Relaxed structures: CoGa on InAs(110)

The contact is strained to fit the semiconductor's face, in one or more orientations, and the learned potential PET-MAD chose the terminations. DFT then relaxed each cell, with the semiconductor's middle held.

A periodic cell with two interfaces (As25Co25Ga30In26), relaxed in r2SCAN:
106
Lattice="0 6.1079 0 -8.6379 0 0 1.4125 -2.8831 40.6783" pbc="T T T"
In -4.319 0 1.08
In 0 0 1.08
As -6.478 1.527 1.08
As -2.159 1.527 1.08
In -6.478 3.054 3.239
In -2.159 3.054 3.239
As -4.319 4.581 3.239
As 0 4.581 3.239
In -4.319 0 5.399
In 0 0 5.399
As -6.478 1.527 5.399
As -2.16 1.527 5.399
As -4.323 4.563 7.507
As -0.003 4.577 7.542
In -6.49 3.057 7.57
In -2.155 3.058 7.57
In -4.324 0.017 9.619
In -0.007 -0.03 9.713
As -6.51 1.522 9.721
As -2.14 1.524 9.722
As -4.325 4.437 11.617
As -0.01 4.689 11.964
In -6.278 2.633 12.138
In -2.369 2.633 12.141
Ga -4.329 -0.23 13.567
Ga -7.25 -0.219 13.717
Ga -1.41 -0.217 13.716
Co -5.795 1.497 14.379
Co -2.864 1.496 14.38
Ga -7.228 3.29 14.928
Ga -1.437 3.293 14.931
Ga -4.329 3.354 14.855
Co -0.011 -1.032 15.625
Co -5.781 -0.939 15.595
Co -2.881 -0.938 15.596
Ga -7.272 0.92 16.2
Ga -4.331 0.918 16.229
Ga -1.388 0.92 16.201
Co -5.781 2.746 16.901
Co -2.881 2.745 16.898
Co -0.011 2.768 16.964
Ga -7.196 4.604 17.54
Ga -4.333 4.592 17.503
Ga -1.463 4.603 17.538
Co -5.769 0.336 18.17
Co -2.895 0.335 18.169
Co -0.009 0.336 18.159
Ga -7.207 2.176 18.841
Ga -4.331 2.177 18.822
Ga -1.455 2.175 18.838
Co -2.898 4.021 19.445
Co -5.768 4.027 19.466
Co -0.008 4.037 19.482
Ga -7.209 -0.234 20.121
Ga -4.337 -0.232 20.104
Ga -1.447 -0.229 20.105
Co -5.766 1.618 20.753
Co -2.895 1.617 20.771
Co -0.014 1.616 20.758
Ga -4.351 3.452 21.421
Ga -1.433 3.453 21.423
Ga -7.21 3.462 21.453
Co -5.765 -0.808 22.049
Co -2.892 -0.821 21.977
Co -0.019 -0.809 22.054
Ga -7.21 1.045 22.65
Ga -4.277 1.029 22.717
Ga -1.509 1.03 22.718
Co -2.894 2.998 23.333
Co -5.793 2.889 23.418
Co 0.011 2.889 23.42
Ga -4.309 -1.326 24.026
Ga -1.476 -1.33 24.035
Ga -7.212 -1.436 24.168
Co -5.819 0.449 24.486
Co 0.032 0.452 24.484
Ga -4.279 2.172 25.129
Ga -1.506 2.176 25.132
Ga -7.212 2.119 25.552
In -5.06 -0.233 26.698
In -0.749 -0.239 26.688
As -2.899 1.602 27.126
In -7.216 2.955 28.278
As -0.615 -1.464 28.947
As -5.181 -1.466 28.951
In -2.897 3.353 29.063
As -7.219 1.78 30.798
In -5.129 0.212 31.014
In -0.67 0.211 31.013
As -2.899 1.65 31.061
As -5.078 -1.363 33.132
As -0.727 -1.363 33.131
In -7.222 3.198 33.069
In -2.903 3.242 33.153
In -5.066 0.171 35.28
In -0.747 0.171 35.28
As -7.225 1.698 35.28
As -2.907 1.698 35.28
As -5.066 -1.356 37.439
As -0.747 -1.356 37.439
In -7.225 3.225 37.439
In -2.907 3.225 37.439
In -5.066 0.171 39.599
In -0.747 0.171 39.599
As -7.225 1.698 39.599
As -2.907 1.698 39.599

A periodic cell with two interfaces (As50Co62Ga63In48), relaxed in r2SCAN:
223
Lattice="8.6379 0 0 0 12.2159 0 -2.7076 -2.9255 40.0726" pbc="T T T"
In 0 0 1.08
In 4.319 0 1.08
As 2.159 1.527 1.08
As 6.478 1.527 1.08
In 0 6.108 1.08
In 4.319 6.108 1.08
As 2.159 7.635 1.08
As 6.478 7.635 1.08
In 2.16 3.054 3.239
In 6.478 3.054 3.239
As 0 4.581 3.239
As 4.319 4.581 3.239
In 2.16 9.162 3.239
In 6.478 9.162 3.239
As 0 10.689 3.239
As 4.319 10.689 3.239
In 0 0 5.399
In 4.319 0 5.399
As 2.159 1.527 5.399
As 6.478 1.527 5.399
In 0 6.108 5.399
In 4.319 6.108 5.399
As 2.159 7.635 5.399
As 6.478 7.635 5.399
As -0.003 10.548 7.354
In 2.215 9.191 7.498
In 6.416 9.192 7.497
In 2.152 3.072 7.579
In 6.482 3.069 7.581
As -0.003 4.619 7.632
As 4.315 10.766 7.605
As 4.318 4.654 7.688
As 1.993 1.269 9.545
As 6.64 1.262 9.547
In 0.002 -0.518 9.68
In -0.005 6.253 9.742
In 4.311 6.454 9.726
As 2.079 7.899 9.777
As 6.546 7.896 9.775
In 4.314 0.016 9.905
In 1.493 9.789 11.647
In 7.132 9.778 11.646
In 1.476 2.214 11.912
In 7.152 2.22 11.91
As 4.311 10.303 11.896
As 1.423 5.198 12.101
As 4.307 5.209 12.148
As 7.208 5.194 12.097
As 4.312 2.26 12.219
Ga 1.435 -0.267 13.94
Ga 7.193 -0.266 13.935
Ga 4.31 -0.238 13.911
Co -0.013 5.882 13.932
Co 2.869 5.927 13.899
Co 5.761 5.922 13.886
Ga 1.412 7.885 13.922
Ga 4.315 7.883 13.915
Ga 7.211 7.887 13.921
Co -0.006 9.89 13.914
Co 2.889 9.897 13.878
Co 5.735 9.906 13.867
Co -0.005 1.689 14.056
Co 2.917 1.728 14.091
Co 5.709 1.729 14.085
Ga 1.428 3.748 14.182
Ga 7.198 3.748 14.184
Ga 4.312 3.794 14.245
Ga 1.436 9.886 15.924
Ga 4.316 9.897 15.933
Ga 7.186 9.886 15.923
Co -0.005 -0.343 16.002
Co 2.874 -0.316 15.997
Co 5.75 -0.319 15.993
Ga 1.433 1.714 16.043
Ga 7.192 1.712 16.042
Ga 1.426 5.837 15.979
Ga 7.193 5.838 15.983
Ga 4.32 5.855 15.985
Co -0.005 7.846 16.001
Co 2.862 7.865 15.999
Co 5.763 7.868 15.995
Ga 4.314 1.728 16.082
Co -0.004 3.788 16.103
Co 2.856 3.823 16.116
Co 5.767 3.822 16.114
Ga 1.436 -0.296 17.998
Ga 4.315 -0.292 18.002
Ga 7.188 -0.297 17.997
Co -0.009 1.727 18.037
Co 5.759 1.734 18.047
Co -0.012 5.823 18.027
Co 2.878 5.827 18.017
Co 5.754 5.821 18.023
Ga 1.43 7.86 17.991
Ga 4.321 7.859 17.991
Ga 7.188 7.857 17.991
Co -0.011 9.884 17.984
Co 2.88 9.888 17.982
Co 5.754 9.887 17.983
Co 2.87 1.736 18.052
Ga 1.426 3.769 18.061
Ga 4.315 3.773 18.055
Ga 7.196 3.769 18.06
Co -0.003 -0.321 20.018
Co 2.868 -0.322 20.024
Co 5.756 -0.322 20.023
Ga 1.427 1.737 20.006
Ga 4.315 1.736 20.007
Ga 7.195 1.736 20.009
Co -0.003 3.806 20.05
Co 2.869 3.809 20.032
Co 5.752 3.797 20.043
Ga 1.438 5.83 20.027
Ga 4.316 5.829 20.02
Ga 7.184 5.827 20.025
Co -0.002 7.861 20.011
Co 2.869 7.861 20.005
Co 5.755 7.863 20.01
Ga 1.434 9.886 20.009
Ga 4.315 9.886 20.008
Ga 7.193 9.886 20.007
Ga -1.445 -0.304 22.022
Ga 1.429 -0.307 22.018
Ga 4.323 -0.309 22.025
Co -0.019 1.742 21.995
Co 2.88 1.728 21.982
Co 5.754 1.736 21.994
Ga -1.46 3.794 22.015
Ga 1.443 3.791 21.998
Ga 4.308 3.788 21.998
Co -0.008 5.838 22.022
Co 2.886 5.848 22.041
Co 5.743 5.841 22.027
Ga -1.453 7.855 22.033
Ga 1.443 7.861 22.03
Ga 4.316 7.863 22.026
Co -0.008 9.87 22.039
Co 2.879 9.883 22.029
Co 5.757 9.873 22.038
Co 0.013 3.802 23.934
Co 2.877 3.781 23.949
Co 0 -0.302 24.014
Co 2.872 -0.327 23.995
Co 5.771 -0.301 24.021
Ga -1.455 1.736 23.998
Ga 1.421 1.728 23.988
Ga 4.311 1.721 23.991
Co 5.702 3.807 23.966
Ga -1.456 5.84 24.024
Co 0.003 7.845 24.007
Co 2.894 7.878 24.023
Co 5.726 7.855 24.035
Ga 1.469 5.83 24.078
Ga 4.278 5.84 24.112
Ga -1.441 9.89 24.086
Ga 1.445 9.886 24.084
Ga 4.325 9.887 24.085
Ga -1.438 3.765 25.838
Co 2.847 1.743 25.934
Ga 1.434 3.81 25.884
Ga 4.292 -0.325 26.044
Co -0.016 1.742 25.964
Co 5.726 1.744 25.981
Ga 4.28 3.806 26.005
Ga 1.449 7.785 26.002
Ga 1.456 -0.29 26.072
Co -0.095 5.928 26.069
Co 5.849 5.906 26.096
Ga -1.457 7.912 26.123
Co 2.892 9.815 26.119
Co 0.008 9.87 26.095
Co 5.79 9.915 26.101
Ga -1.411 -0.199 26.157
Ga 4.325 7.851 26.172
As 3.993 5.694 27.69
As 4.251 1.734 27.787
As 1.457 5.374 27.801
As -1.458 5.256 27.965
As -1.229 -1.827 28.126
In 1.399 2.223 28.111
In -1.603 2.409 28.205
In 1.496 9.495 28.272
In 4.556 9.997 28.426
In 4.08 -0.04 30.21
As 5.736 8.119 30.231
In -0.764 6.524 30.278
As 1.547 7.848 30.348
In -0.435 -0.204 30.411
In 3.815 6.362 30.351
As 1.762 1.32 30.503
As 6.242 1.524 30.555
As 3.775 4.698 32.433
As -0.52 4.826 32.393
In 1.591 3.166 32.463
In 6.014 3.245 32.543
As -0.559 -1.548 32.641
As 3.768 -1.345 32.551
In 1.664 9.3 32.554
In 5.84 9.288 32.559
In -0.548 0.128 34.674
In 3.771 0.128 34.674
As 1.611 1.655 34.674
As 5.93 1.655 34.674
In -0.548 6.236 34.674
In 3.771 6.236 34.674
As 1.611 7.763 34.674
As 5.93 7.763 34.674
As -0.548 -1.399 36.833
As 3.771 -1.399 36.833
In 1.611 3.182 36.833
In 5.93 3.182 36.833
As -0.548 4.709 36.833
As 3.771 4.709 36.833
In 1.611 9.29 36.833
In 5.93 9.29 36.833
In -0.548 0.128 38.993
In 3.771 0.128 38.993
As 1.611 1.655 38.993
As 5.93 1.655 38.993
In -0.548 6.236 38.993
In 3.771 6.236 38.993
As 1.611 7.763 38.993
As 5.93 7.763 38.993

A periodic cell with two interfaces (As56Co62Ga63In56), relaxed in r2SCAN:
237
Lattice="8.6379 0 0 0 12.2159 0 2.7697 1.3471 44.1509" pbc="T T T"
As 2.159 1.527 1.08
As 6.478 1.527 1.08
In 4.319 6.108 1.08
In 8.638 6.108 1.08
As 2.159 7.635 1.08
As 6.478 7.635 1.08
In 4.319 12.216 1.08
In 8.638 12.216 1.08
In 2.16 3.054 3.239
In 6.478 3.054 3.239
As 4.319 4.581 3.239
As 8.638 4.581 3.239
In 2.16 9.162 3.239
In 6.478 9.162 3.239
As 4.319 10.689 3.239
As 8.638 10.689 3.239
As 2.16 1.527 5.399
As 6.478 1.527 5.399
In 4.319 6.108 5.399
In 8.638 6.108 5.399
As 2.16 7.635 5.399
As 6.478 7.635 5.399
In 4.319 12.216 5.399
In 8.638 12.216 5.399
In 2.186 3.07 7.546
In 6.527 3.054 7.546
As 4.344 4.567 7.516
As 8.655 4.59 7.524
As 4.304 10.631 7.536
In 6.447 9.113 7.603
In 2.1 9.159 7.583
As 8.592 10.67 7.561
As 2.351 1.437 9.605
As 6.654 1.466 9.643
In 4.167 6.175 9.586
In 8.578 6.151 9.646
In 4.517 12.167 9.653
In 8.841 12.155 9.73
As 6.351 7.644 9.82
As 2.043 7.723 9.819
As 8.776 4.293 11.512
As 4.191 4.519 11.617
In 6.431 3.123 11.668
In 2.24 2.681 11.914
As 9.2 11.046 12.109
As 4.913 11.338 12.127
In 5.643 8.767 12.194
In 1.239 8.473 12.328
As 7.634 7.782 13.734
In 2.736 11.455 13.687
In 7.101 11.496 13.724
In 8.804 5.307 13.857
In 4.543 5.603 13.932
As 3.515 8.286 13.948
As 5.965 2.859 14.31
As 1.733 1.918 14.446
Co 3.244 9.674 15.862
Ga 8.544 0.87 16.015
Ga 3.654 2.267 16.011
Co 5.04 4.252 16.028
Co 4.152 7.105 15.984
Ga 1.706 7.665 16.021
Co 8.008 8.362 16.017
Ga 5.669 9.108 16.012
Ga 9.437 10.385 15.973
Ga 4.72 11.738 16.002
Co 2.345 12.33 16.032
Co 6.157 1.568 16.131
Ga 7.688 3.638 16.059
Ga 2.647 4.944 16.08
Ga 6.573 6.337 16.072
Co 7.068 11.116 16.162
Co 8.991 5.657 16.25
Co 4.182 0.903 18.042
Ga 1.798 1.593 17.974
Ga 9.511 4.214 18.039
Ga 4.655 5.67 18.011
Ga 3.686 8.384 18
Ga 7.557 9.717 18.049
Ga 2.764 11.05 17.999
Co 8.024 2.21 18.061
Ga 5.648 2.943 18.06
Co 3.284 3.614 18.092
Co 7.056 4.967 18.06
Co 2.264 6.342 18.078
Ga 8.475 7.048 18.088
Co 6.062 7.711 18.062
Co 1.309 9.059 18.055
Co 5.136 10.4 18.083
Co 9.022 11.769 18.058
Ga 6.587 12.422 18.101
Ga 3.729 2.25 20.046
Co 1.328 2.919 20.028
Ga 7.572 3.61 20.046
Ga 2.763 4.972 20.049
Co 9 5.636 20.043
Ga 6.595 6.34 20.049
Co 4.186 7.01 20.042
Co 3.229 9.733 20.041
Ga 9.474 10.409 20.045
Ga 4.671 11.763 20.048
Co 2.279 12.448 20.041
Ga 8.528 0.895 20.051
Co 6.119 1.564 20.073
Co 5.18 4.294 20.065
Ga 1.784 7.69 20.053
Co 8.012 8.384 20.066
Ga 5.632 9.046 20.06
Co 7.091 11.084 20.064
Ga 1.815 1.577 22.048
Co 3.252 3.602 22.04
Ga 9.492 4.289 22.037
Co 2.277 6.325 22.049
Ga 8.522 7.016 22.045
Co 9.965 9.06 22.04
Co 4.213 0.901 22.056
Co 8.059 2.255 22.051
Ga 5.658 2.939 22.057
Co 7.09 4.97 22.061
Ga 4.688 5.655 22.05
Co 6.124 7.695 22.058
Ga 3.722 8.375 22.051
Ga 7.564 9.728 22.064
Co 5.166 10.417 22.05
Ga 2.767 11.087 22.052
Co 9.011 11.77 22.061
Ga 6.614 12.435 22.063
Co 9.991 2.92 24.05
Ga 2.788 4.969 24.035
Co 9.02 5.649 24.047
Co 4.226 7.017 24.024
Ga 1.823 7.707 24.031
Ga 8.54 0.9 24.063
Co 6.161 1.593 24.061
Ga 3.754 2.255 24.057
Ga 7.593 3.613 24.06
Co 5.185 4.278 24.055
Ga 6.616 6.341 24.055
Co 8.055 8.386 24.072
Ga 5.645 9.068 24.066
Co 3.246 9.76 24.054
Ga 9.491 10.409 24.055
Co 7.079 11.094 24.067
Ga 4.7 11.77 24.068
Co 2.305 12.448 24.062
Co 3.286 3.612 26.034
Co 7.133 4.981 26.046
Ga 4.713 5.673 26.011
Co 2.289 6.335 25.999
Co 6.156 7.719 26.04
Ga 3.769 8.363 26.009
Co 9.992 9.054 26.04
Co 9.006 11.754 26.024
Co 4.291 0.932 26.051
Ga 1.86 1.541 26.1
Co 8.096 2.241 26.064
Ga 5.711 2.954 26.079
Ga 9.507 4.293 26.057
Ga 8.549 7.034 26.074
Ga 7.583 9.747 26.124
Co 5.192 10.453 26.089
Ga 2.771 11.15 26.076
Ga 6.635 12.429 26.134
Co 3.309 9.718 27.909
Ga 3.766 2.299 28.024
Co 9.967 2.945 28.029
Co 5.216 4.392 28.018
Ga 2.774 4.94 27.982
Ga 6.627 6.361 28.047
Co 4.253 6.97 28.023
Ga 1.881 7.771 28.031
Ga 8.64 0.906 28.14
Co 6.185 1.583 28.128
Ga 7.625 3.627 28.117
Co 9.003 5.688 28.088
Co 8.039 8.345 28.128
Ga 5.661 9.091 28.092
Ga 9.639 10.436 28.068
Co 7.344 11.133 28.179
Ga 4.348 11.837 28.209
As 2.182 1.097 29.545
Co 2.299 6.354 29.869
As 6.233 12.288 29.942
As 4.543 5.824 30.032
As 8.586 6.964 29.997
In 5.53 3.138 30.141
In 9.73 4.127 30.273
In 3.298 9.439 30.366
In 7.695 9.804 30.392
In 6.457 6.782 31.818
As 5.457 9.245 31.964
As 9.757 9.537 32.108
In 2.583 1.399 32.214
In 2.152 7.058 32.22
In 7.028 1.058 32.355
As 9.017 2.852 32.441
As 4.904 2.649 32.572
As 7.051 5.99 34.345
In 5.043 10.429 34.323
As 2.912 12.051 34.374
In 4.926 4.452 34.486
As 2.691 5.891 34.502
In 9.422 10.532 34.493
In 9.137 4.383 34.555
As 7.199 11.919 34.568
In 2.834 1.323 36.56
In 7.096 1.356 36.61
As 4.949 2.889 36.614
In 2.749 7.467 36.616
In 7.043 7.471 36.566
As 4.895 8.995 36.56
As 9.235 8.964 36.603
As 9.277 2.824 36.652
In 4.929 4.401 38.752
In 9.248 4.401 38.752
As 2.77 5.928 38.752
As 7.089 5.928 38.752
In 4.929 10.509 38.752
In 9.248 10.509 38.752
As 2.77 12.036 38.752
As 7.089 12.036 38.752
In 2.77 1.347 40.912
In 7.089 1.347 40.912
As 4.929 2.874 40.912
As 9.248 2.874 40.912
In 2.77 7.455 40.912
In 7.089 7.455 40.912
As 4.929 8.982 40.912
As 9.248 8.982 40.912
In 4.929 4.401 43.071
In 9.248 4.401 43.071
As 2.77 5.928 43.071
As 7.089 5.928 43.071
In 4.929 10.509 43.071
In 9.248 10.509 43.071
As 2.77 12.036 43.071
As 7.089 12.036 43.071

A periodic cell with two interfaces (As44Co40Ga50In42), relaxed in r2SCAN:
176
Lattice="0 6.1079 0 -12.9569 0 0 -6.5006 3.0472 45.0447" pbc="T T T"
As -10.797 1.527 1.08
As -6.478 1.527 1.08
As -2.159 1.527 1.08
In -12.957 6.108 1.08
In -8.638 6.108 1.08
In -4.319 6.108 1.08
In -10.797 3.054 3.239
In -6.478 3.054 3.239
In -2.159 3.054 3.239
As -12.957 4.581 3.239
As -8.638 4.581 3.239
As -4.319 4.581 3.239
As -10.797 1.527 5.399
As -6.478 1.527 5.399
As -2.159 1.527 5.399
In -12.957 6.108 5.399
In -8.638 6.108 5.399
In -4.319 6.108 5.399
In -10.797 3.068 7.547
As -12.969 4.553 7.516
As -8.629 4.583 7.541
In -6.481 3.036 7.592
In -2.176 3.049 7.552
As -4.334 4.579 7.553
In -8.669 6.176 9.649
As -10.855 1.515 9.679
As -2.135 1.486 9.677
In -12.954 6.049 9.67
In -4.325 6.137 9.688
As -6.481 1.55 9.809
As -8.758 4.507 11.655
In -2.137 3.042 11.791
As -12.968 4.576 11.848
As -4.248 4.578 11.795
In -10.87 2.982 11.872
In -6.506 3.215 11.914
In -9.016 5.544 14.023
In -12.988 6.151 13.961
As -10.739 1.454 14.053
As -2.121 1.734 14.051
In -3.753 5.711 14.128
As -6.404 6.449 14.367
As -6.757 2.725 14.595
Ga -14.73 2.311 16.5
Ga -3.076 4.787 16.547
Ga -10.771 1.239 16.575
Ga -9.465 4.816 16.558
Ga -13.369 5.915 16.567
Ga -8.173 2.408 16.704
Ga -5.589 3.518 16.716
Ga -12.08 3.614 16.749
Ga -6.843 6.017 16.748
Ga -4.337 7.194 16.913
Co -12.763 1.723 17.995
Co -14.1 4.138 18.033
Co -10.11 3.014 18.093
Co -3.643 2.973 18.107
Co -11.383 5.465 18.07
Co -15.282 6.6 18.079
Co -8.838 6.665 18.072
Co -7.542 4.21 18.174
Co -4.969 5.346 18.226
Co -6.263 1.742 18.254
Ga -12.101 3.581 19.539
Ga -13.363 5.998 19.525
Ga -14.66 2.338 19.552
Ga -8.217 2.361 19.616
Ga -9.5 4.824 19.573
Ga -2.993 4.798 19.588
Ga -6.918 6.016 19.644
Ga -4.283 7.235 19.64
Ga -10.8 7.269 19.554
Ga -5.606 3.561 19.66
Co -12.734 1.741 21.006
Co -10.166 2.973 21.028
Co -14.015 4.183 21.023
Co -11.447 5.415 21.023
Co -15.285 6.63 21.036
Co -6.261 1.739 21.084
Co -3.628 2.966 21.051
Co -7.579 4.19 21.073
Co -4.943 5.404 21.075
Co -8.876 6.632 21.051
Ga -14.645 2.355 22.51
Ga -8.228 2.352 22.51
Ga -12.096 3.575 22.51
Ga -5.598 3.573 22.51
Ga -15.94 4.803 22.51
Ga -9.532 4.798 22.51
Ga -13.366 6.019 22.51
Ga -6.913 6.014 22.51
Ga -10.819 7.248 22.51
Ga -4.281 7.243 22.51
Co -6.262 1.739 23.938
Co -7.58 4.19 23.949
Co -4.943 5.404 23.947
Co -12.735 1.741 24.014
Co -10.168 2.972 23.992
Co -3.629 2.966 23.97
Co -14.016 4.183 23.997
Co -11.448 5.415 23.998
Co -15.286 6.63 23.985
Co -8.877 6.632 23.97
Ga -8.22 2.36 25.408
Ga -5.607 3.562 25.365
Ga -15.951 4.798 25.436
Ga -6.92 6.016 25.38
Ga -4.284 7.235 25.385
Ga -14.662 2.337 25.472
Ga -12.103 3.581 25.485
Ga -9.502 4.824 25.451
Ga -13.365 5.998 25.5
Ga -10.803 7.27 25.471
Co -4.969 5.347 26.8
Co -6.266 7.851 26.771
Co -16.602 2.972 26.92
Co -10.113 3.013 26.935
Co -7.544 4.21 26.853
Co -15.286 6.599 26.95
Co -14.104 4.137 26.994
Co -11.385 5.465 26.958
Co -8.841 6.665 26.956
Co -12.766 7.83 27.034
Ga -4.341 7.194 28.117
Ga -8.175 2.408 28.325
Ga -5.592 3.518 28.311
Ga -12.083 3.614 28.277
Ga -6.846 6.017 28.277
Ga -14.733 2.309 28.529
Ga -16.036 4.785 28.482
Ga -9.467 4.816 28.471
Ga -13.371 5.914 28.462
Ga -10.774 7.347 28.456
As -6.759 2.724 30.435
As -6.403 6.447 30.658
In -16.712 5.702 30.906
In -9.015 5.538 31.009
As -10.743 7.552 30.98
As -15.083 7.836 30.98
In -12.993 6.143 31.072
In -6.51 3.206 33.123
In -15.099 3.031 33.246
In -10.874 2.974 33.163
As -17.21 4.57 33.241
As -12.973 4.567 33.188
As -8.762 4.5 33.38
As -6.491 7.649 35.232
In -12.963 6.04 35.368
In -17.291 6.127 35.353
In -8.679 6.166 35.391
As -15.101 7.586 35.364
As -10.864 7.616 35.359
In -6.495 3.027 37.45
In -15.147 3.041 37.49
In -10.812 3.06 37.495
As -12.984 4.546 37.526
As -17.305 4.571 37.49
As -8.644 4.576 37.502
In -17.298 6.101 39.646
In -12.979 6.101 39.646
In -8.66 6.101 39.646
As -15.139 7.628 39.646
As -10.82 7.628 39.646
As -6.501 7.628 39.646
In -15.139 3.047 41.806
In -10.82 3.047 41.806
In -6.501 3.047 41.806
As -17.298 4.574 41.806
As -12.979 4.574 41.806
As -8.66 4.574 41.806
In -17.298 6.101 43.965
In -12.979 6.101 43.965
In -8.66 6.101 43.965
As -15.139 7.628 43.965
As -10.82 7.628 43.965
As -6.501 7.628 43.965
